Relaxed structures from a DFT study of interstitial O in a stack of amorphous SiO2 between TiN(001) electrodes with 1.7 more O per nm²

They can include metastable forms and reference structures, such as a clean host or a free molecule. Learned potentials proposed many of the starting structures, and made any amorphous part.

A periodic cell (N65O93Si44Ti65), relaxed in r2SCAN:
267
Lattice="10.79 0 0 0 10.79 0 -0.142 -1.2255 29.3194" pbc="T T T"
Ti 7.688 1.441 0.023
Ti 6.121 9.762 0.042
N 1.442 0.183 0.127
Ti 3.518 0.529 0.145
N 3.113 2.665 0.14
N 0.659 4.301 0.149
N 4.786 5.148 0.136
Ti 6.879 5.561 0.069
N 2.291 6.846 0.081
Ti 4.374 7.277 0.114
N 3.923 9.297 0.091
N 5.639 0.997 0.201
N 9.794 1.847 0.183
N 7.268 3.534 0.232
Ti 9.384 3.933 0.205
Ti 2.715 4.731 0.238
N 8.938 6.01 0.229
N 6.485 7.666 0.205
N 10.582 8.478 0.156
N 8.139 10.159 0.169
Ti 1.064 2.262 0.256
Ti 8.53 8.053 0.288
Ti 10.173 10.579 0.279
Ti 1.498 0.13 2.245
N 3.559 0.587 2.203
Ti 5.636 1.004 2.245
N 7.702 1.435 2.242
N 1.068 2.251 2.223
Ti 3.172 2.659 2.23
N 5.209 3.089 2.215
N 9.36 3.921 2.249
N 2.726 4.756 2.215
Ti 4.813 5.171 2.234
N 6.871 5.581 2.237
N 0.239 6.408 2.216
Ti 2.307 6.873 2.216
N 4.374 7.237 2.199
N 1.892 8.895 2.209
Ti 3.948 9.301 2.2
N 6.036 9.73 2.216
Ti 9.755 1.858 2.278
Ti 7.276 3.497 2.271
Ti 0.634 4.367 2.264
Ti 8.945 5.976 2.281
Ti 6.426 7.661 2.255
N 8.538 8.07 2.259
Ti 10.655 8.453 2.258
Ti 8.099 10.169 2.285
N 10.191 10.554 2.254
N 1.493 0.174 4.349
Ti 3.567 0.598 4.288
N 5.629 1.012 4.344
N 3.153 2.672 4.325
Ti 9.372 3.934 4.337
Ti 2.73 4.756 4.315
N 4.804 5.166 4.346
N 2.309 6.832 4.343
Ti 4.386 7.241 4.338
N 3.973 9.317 4.343
Ti 10.199 10.533 4.35
Ti 7.7 1.43 4.418
N 9.783 1.845 4.389
Ti 1.086 2.251 4.373
Ti 5.207 3.092 4.394
N 7.292 3.512 4.38
N 0.652 4.34 4.363
Ti 6.865 5.578 4.37
N 8.954 5.989 4.383
Ti 0.247 6.414 4.372
N 6.459 7.651 4.357
Ti 8.54 8.061 4.366
N 10.624 8.466 4.356
Ti 1.897 8.897 4.415
Ti 6.054 9.727 4.365
N 8.12 10.144 4.363
Ti 5.632 1 6.44
Ti 9.794 1.858 6.425
N 1.069 2.255 6.434
Ti 3.122 2.666 6.413
Ti 8.121 10.144 6.444
N 10.21 -0.242 6.475
Ti 1.528 0.168 6.465
N 3.575 0.609 6.492
N 7.719 1.436 6.514
N 5.231 3.101 6.475
Ti 7.347 3.535 6.479
N 9.373 3.9 6.545
Ti 0.605 4.342 6.472
N 2.732 4.755 6.471
Ti 4.838 5.195 6.456
N 6.884 5.578 6.525
Ti 8.939 5.941 6.482
N 0.243 6.401 6.517
Ti 2.335 6.83 6.464
N 4.388 7.25 6.488
Ti 6.447 7.637 6.457
N 8.546 8.05 6.483
Ti 10.634 8.459 6.468
N 1.917 8.894 6.496
Ti 3.991 9.337 6.469
N 6.059 9.728 6.481
Ti 1.179 2.264 8.439
N 3.145 2.714 8.443
Ti 5.204 3.109 8.44
N 1.522 0.174 8.537
Ti 7.659 1.421 8.487
N 0.648 4.283 8.511
Ti 2.765 4.748 8.497
Ti 4.391 7.254 8.537
N 6.464 7.648 8.51
Ti 8.539 8.031 8.475
Ti 1.932 8.919 8.522
N 8.164 10.134 8.527
Ti 10.187 10.404 8.496
N 5.669 1.037 8.566
N 7.295 3.51 8.613
N 4.791 5.174 8.596
N 8.948 5.999 8.611
N 2.36 6.821 8.566
N 10.621 8.452 8.612
N 3.991 9.376 8.556
Ti 6.09 9.745 8.612
Ti 3.63 0.665 8.744
Ti 0.282 6.412 8.702
Ti 6.824 5.599 8.8
Ti 9.307 4.057 8.89
N 9.759 1.748 9.076
O 0.535 6.074 10.538
O 6.353 9.582 10.462
O 3.614 1.418 10.588
Si 10.383 1.432 10.639
O 1.105 2.072 10.561
O 10.463 -0.241 10.718
O 6.758 5.808 10.671
O 2.59 4.103 10.846
O 9.28 4.115 10.792
O 4.174 7.959 10.908
O 1.781 8.764 10.912
Si 2.581 2.457 11.222
Si 1.469 5.199 11.488
Si 5.438 8.892 11.528
Si 0.681 9.694 11.699
O 8.527 7.508 11.769
Si 2.831 7.829 11.836
O 9.826 1.979 12.05
Si 7.141 6.626 11.977
Si 9.854 3.625 12.212
O 2.424 6.319 12.18
O 0.556 4.262 12.44
O 1.454 0.021 12.512
O 6.1 7.761 12.452
O 4.874 10.073 12.472
O 10.723 8.67 12.65
O 2.545 2.303 12.845
Si 9.377 7.924 13.087
O 7.285 5.712 13.308
O 3.023 8.525 13.289
O 9.091 3.929 13.605
Si 2.072 0.98 13.652
O 9.736 6.523 13.828
Si 4.076 9.667 13.807
O 8.605 8.944 14.089
Si 8.613 5.369 14.152
O 3.301 0.185 14.348
O 0.926 1.254 14.737
O 5.1 9.06 14.876
O 8.362 5.453 15.744
Si 8.799 9.278 15.676
O 10.055 -0.489 15.908
Si 0.476 0.592 16.151
O 7.312 9.749 16.228
O 9.306 7.902 16.35
Si 5.74 9.24 16.342
O 1.89 0.124 16.838
Si 9.221 6.356 16.788
O 10.589 1.765 17.011
O 10.646 5.613 16.989
O 4.627 -0.603 17.096
O 5.783 7.789 17.074
Si 3.114 -0.476 17.739
O 2.519 8.823 18.024
O 2.015 6.128 18.233
O 8.558 6.423 18.245
Si 0.657 5.238 18.358
Si 10.651 2.235 18.546
O 0.721 3.624 18.548
Si 5.718 7.38 18.642
O 6.221 5.839 18.815
Si 2.649 7.473 18.895
O 3.418 0.446 19.055
O 9.113 2.354 19.079
O 4.21 7.28 19.187
O 0.622 1.048 19.356
O 6.428 8.641 19.424
O 7.042 0.577 19.602
O 10.613 5.733 19.668
O 6.753 3.254 19.8
Si 9.112 6.316 19.755
Si 7.795 1.993 19.972
Si 6.628 4.866 20.055
O 1.935 7.74 20.329
Si 6.518 -0.804 20.358
O 9.148 7.771 20.39
O 8.099 5.341 20.559
Si 3.62 0.362 20.675
Si 0.659 0.354 20.824
O 2.654 5.219 20.825
O 10.315 -0.796 20.933
O 5 -0.501 20.928
O 5.493 5.206 21.144
O 2.152 -0.207 21.162
O 3.771 1.751 21.526
O 8.301 1.804 21.504
Si 2.129 6.649 21.501
Si 9.172 8.968 21.46
O 7.676 9.63 21.465
O 0.2 1.552 21.816
Si 4.021 5.293 21.764
O 0.803 6.598 22.368
O 3.543 6.758 22.369
Si 9.545 1.687 22.532
O 3.951 4.111 22.817
O 9.626 8.313 22.88
Si 3.871 2.517 22.963
O 9.285 5.729 23.172
O 9.617 3.069 23.349
Si 10.353 6.928 23.34
O 9.389 0.341 23.461
O 5.3 2.117 23.641
O 7.21 4.05 23.629
O 2.586 2.367 23.923
Si 8.788 4.361 23.861
Si 6.26 3.067 24.524
O 0.884 0.687 24.684
Si 10.21 0.036 24.848
O 0.198 7.016 24.829
O 2.071 8.965 25.055
O 4.045 0.099 25.16
Si 1.6 2.05 25.152
O 7.244 2.178 25.441
O 5.284 4.009 25.427
O 9.089 4.529 25.433
O 4.44 8.206 25.493
O 10.358 9.357 25.496
O 0.524 3.154 25.633
O 6.463 6.421 25.713
Si 0.756 8.256 25.721
Si 3.457 9.451 25.691
O 9.46 0.868 25.952
O 2.492 1.801 26.493
Si 10.13 3.888 26.48
Si 5.836 5.093 26.478
Si 5.434 7.433 26.481
Si 3.81 0.865 26.624
Si 8.221 1.622 26.591
O 4.664 6.08 27.217
O 1.2 7.865 27.22
O 3.358 -0.655 27.259
O 4.942 1.637 27.401
O 9.139 2.822 27.351
O 7.52 0.558 27.535
O 6.797 4.398 27.516
O -0.059 4.98 27.458
O 6.053 8.467 27.491
Ti 1.62 7.676 29.069
Ti 5.055 1.865 29.306
Ti 0.09 5.181 29.313

A periodic cell (N65O92Si44Ti65), relaxed in r2SCAN:
266
Lattice="10.79 0 0 0 10.79 0 -0.142 -1.2255 29.3194" pbc="T T T"
Ti 7.721 1.561 0.024
Ti 6.904 5.598 0.05
N 1.459 0.222 0.095
Ti 3.531 0.566 0.112
N 5.67 1.051 0.135
N 9.813 1.895 0.131
N 3.133 2.709 0.108
N 0.684 4.35 0.124
N 4.802 5.193 0.1
N 2.31 6.889 0.056
Ti 4.397 7.328 0.082
N 10.601 8.523 0.126
N 3.942 9.34 0.059
N 8.161 10.214 0.101
Ti 1.081 2.304 0.224
N 7.276 3.592 0.179
Ti 9.429 3.985 0.154
Ti 2.733 4.78 0.207
N 8.96 6.055 0.205
N 6.505 7.728 0.176
Ti 10.188 10.619 0.232
Ti 8.547 8.1 0.253
Ti 1.513 0.172 2.211
N 3.578 0.632 2.169
Ti 5.66 1.052 2.195
N 7.722 1.488 2.2
Ti 9.774 1.904 2.232
N 1.088 2.294 2.193
Ti 3.19 2.704 2.198
N 5.227 3.134 2.179
Ti 7.295 3.534 2.232
N 9.379 3.966 2.215
Ti 0.651 4.412 2.238
N 2.745 4.801 2.184
Ti 4.832 5.216 2.201
N 6.889 5.63 2.207
N 0.258 6.455 2.19
Ti 2.327 6.917 2.189
N 4.395 7.283 2.169
Ti 6.444 7.716 2.219
N 8.556 8.118 2.225
Ti 10.673 8.501 2.228
N 1.912 8.94 2.182
Ti 3.97 9.346 2.166
N 6.058 9.782 2.174
Ti 8.117 10.225 2.236
N 10.209 10.601 2.213
Ti 8.965 6.019 2.253
N 1.51 0.217 4.317
Ti 3.588 0.642 4.251
N 5.647 1.058 4.307
Ti 1.102 2.29 4.34
N 3.171 2.714 4.294
N 7.309 3.559 4.346
Ti 9.391 3.978 4.312
N 0.67 4.384 4.333
Ti 2.748 4.799 4.286
N 4.822 5.209 4.313
Ti 6.883 5.622 4.332
Ti 0.263 6.46 4.343
N 2.327 6.876 4.314
Ti 4.406 7.287 4.307
N 6.476 7.698 4.325
Ti 8.555 8.107 4.333
N 10.64 8.51 4.324
N 3.992 9.363 4.311
Ti 6.073 9.776 4.334
N 8.137 10.189 4.326
Ti 10.213 10.577 4.319
Ti 7.718 1.478 4.373
N 9.802 1.89 4.356
Ti 5.224 3.134 4.365
N 8.971 6.034 4.352
Ti 1.915 8.943 4.385
N 10.226 -0.201 6.443
Ti 1.546 0.21 6.434
Ti 5.648 1.04 6.413
Ti 9.808 1.899 6.399
N 1.086 2.296 6.406
Ti 3.14 2.705 6.382
N 5.248 3.143 6.442
Ti 7.365 3.576 6.449
Ti 0.621 4.382 6.442
N 2.75 4.796 6.442
Ti 4.857 5.237 6.423
Ti 8.954 5.983 6.45
Ti 2.351 6.873 6.433
Ti 6.462 7.682 6.427
Ti 10.649 8.501 6.435
Ti 4.008 9.381 6.44
N 6.075 9.771 6.45
Ti 8.136 10.189 6.414
N 3.591 0.651 6.459
N 7.734 1.478 6.476
N 9.389 3.942 6.516
N 6.9 5.62 6.492
N 0.26 6.443 6.489
N 4.404 7.293 6.458
N 8.561 8.094 6.451
N 1.933 8.937 6.468
Ti 1.197 2.302 8.414
N 3.163 2.751 8.418
Ti 5.222 3.15 8.407
Ti 8.552 8.07 8.443
Ti 10.2 -0.346 8.463
N 1.538 0.213 8.508
N 5.682 1.078 8.54
Ti 7.675 1.459 8.456
N 0.667 4.32 8.481
Ti 2.778 4.786 8.463
N 2.376 6.862 8.535
Ti 4.406 7.292 8.506
N 6.479 7.689 8.485
Ti 1.948 8.96 8.493
N 4.004 9.416 8.526
N 8.175 10.172 8.501
N 7.31 3.55 8.58
N 4.807 5.216 8.564
N 8.963 6.039 8.581
N 10.635 8.49 8.579
Ti 6.103 9.786 8.591
Ti 3.644 0.708 8.732
Ti 0.3 6.452 8.678
Ti 6.84 5.639 8.776
Ti 9.323 4.095 8.854
N 9.776 1.78 9.042
O 6.337 9.626 10.447
O 1.113 2.099 10.541
O 0.558 6.095 10.507
O 3.612 1.439 10.581
Si 10.391 1.458 10.61
O 6.77 5.836 10.645
O 10.47 -0.214 10.693
O 9.291 4.146 10.755
O 2.603 4.116 10.853
O 4.168 8.009 10.894
O 1.77 8.79 10.906
Si 2.579 2.471 11.23
Si 1.481 5.22 11.472
Si 5.438 8.927 11.521
Si 0.668 9.716 11.693
O 8.529 7.529 11.766
Si 2.829 7.86 11.824
O 9.826 2.006 12.016
Si 7.143 6.647 11.96
Si 9.854 3.651 12.178
O 2.431 6.346 12.162
O 0.553 4.293 12.419
O 6.098 7.78 12.428
O 1.433 0.037 12.521
O 4.894 10.089 12.501
O 10.704 8.698 12.646
O 2.521 2.305 12.854
Si 9.372 7.933 13.093
O 7.28 5.731 13.29
O 3.021 8.546 13.281
O 9.081 3.942 13.568
Si 2.056 0.981 13.672
O 9.735 6.526 13.82
Si 4.078 9.672 13.823
Si 8.606 5.374 14.133
O 8.593 8.924 14.117
O 3.296 0.19 14.356
O 0.92 1.226 14.779
O 5.078 9.041 14.903
O 8.349 5.427 15.724
Si 8.783 9.235 15.709
O 10.046 -0.536 15.932
Si 0.47 0.541 16.188
O 7.292 9.692 16.265
O 9.287 7.856 16.381
Si 5.718 9.181 16.378
Si 9.194 6.304 16.802
O 1.884 0.069 16.872
O 10.617 5.558 17.008
O 4.602 -0.678 17.147
O 10.578 1.683 17.082
O 5.76 7.722 17.101
Si 3.09 -0.54 17.791
O 2.47 8.77 18.082
O 1.979 6.072 18.267
O 8.508 6.34 18.251
Si 0.622 5.18 18.381
Si 10.633 2.176 18.611
O 0.694 3.569 18.575
Si 5.688 7.314 18.672
O 6.169 5.769 18.875
Si 2.614 7.412 18.939
O 3.393 0.376 19.111
O 9.091 2.29 19.137
O 4.179 7.234 19.215
O 6.41 8.572 19.448
O 0.61 1.028 19.464
O 7.021 0.509 19.66
O 10.564 5.668 19.682
Si 9.065 6.255 19.766
O 6.739 3.183 19.866
Si 7.78 1.922 20.039
Si 6.585 4.794 20.114
O 1.909 7.653 20.381
O 9.12 7.72 20.379
Si 6.496 9.909 20.397
O 8.053 5.301 20.597
Si 3.601 0.278 20.73
Si 0.635 0.288 20.91
O 2.625 5.116 20.851
O 10.283 -0.858 20.977
O 4.975 -0.598 20.967
O 2.131 -0.283 21.222
O 5.444 5.092 21.212
Si 2.086 6.537 21.533
Si 9.146 8.889 21.479
O 7.648 9.547 21.506
O 3.783 1.651 21.596
O 8.297 1.722 21.567
Si 3.968 5.174 21.827
O 0.177 1.43 21.961
O 0.737 6.464 22.362
O 3.481 6.638 22.431
Si 9.507 1.613 22.639
O 3.862 4.001 22.889
O 9.6 8.225 22.891
Si 3.82 2.405 23.044
O 9.209 5.663 23.208
O 9.593 3.02 23.41
Si 10.313 6.834 23.353
O 9.29 0.324 23.625
O 7.166 3.919 23.714
O 5.229 2.046 23.787
O 2.471 2.181 23.913
Si 8.732 4.294 23.913
Si 6.226 2.969 24.667
O 0.211 6.941 24.82
O 0.652 0.718 25.019
O 2.012 8.982 25.019
Si 10.013 -0.031 25.054
O 3.985 0.089 25.141
Si 1.527 2.047 25.212
O 5.252 3.989 25.498
O 9.035 4.52 25.474
O 4.372 8.202 25.488
O 10.295 9.24 25.523
O 7.192 2.115 25.635
O 0.55 3.259 25.619
O 6.419 6.437 25.658
Si 0.739 8.203 25.698
Si 3.393 9.45 25.677
O 9.071 0.47 26.221
Si 5.414 7.457 26.445
O 2.495 1.846 26.51
Si 10.113 3.893 26.485
Si 5.838 5.118 26.473
Si 3.783 0.867 26.601
Si 8.048 1.509 26.925
O 3.319 -0.644 27.244
O 4.674 6.113 27.223
O 1.248 7.836 27.189
O 9.239 2.754 27.343
O 4.951 1.611 27.358
O -0.083 5.019 27.444
O 6.06 8.509 27.426
O 6.845 4.475 27.503
Ti 1.644 7.707 29.033
Ti 5.052 1.903 29.256
Ti 0.102 5.231 29.275
Ti 6.019 8.596 29.301
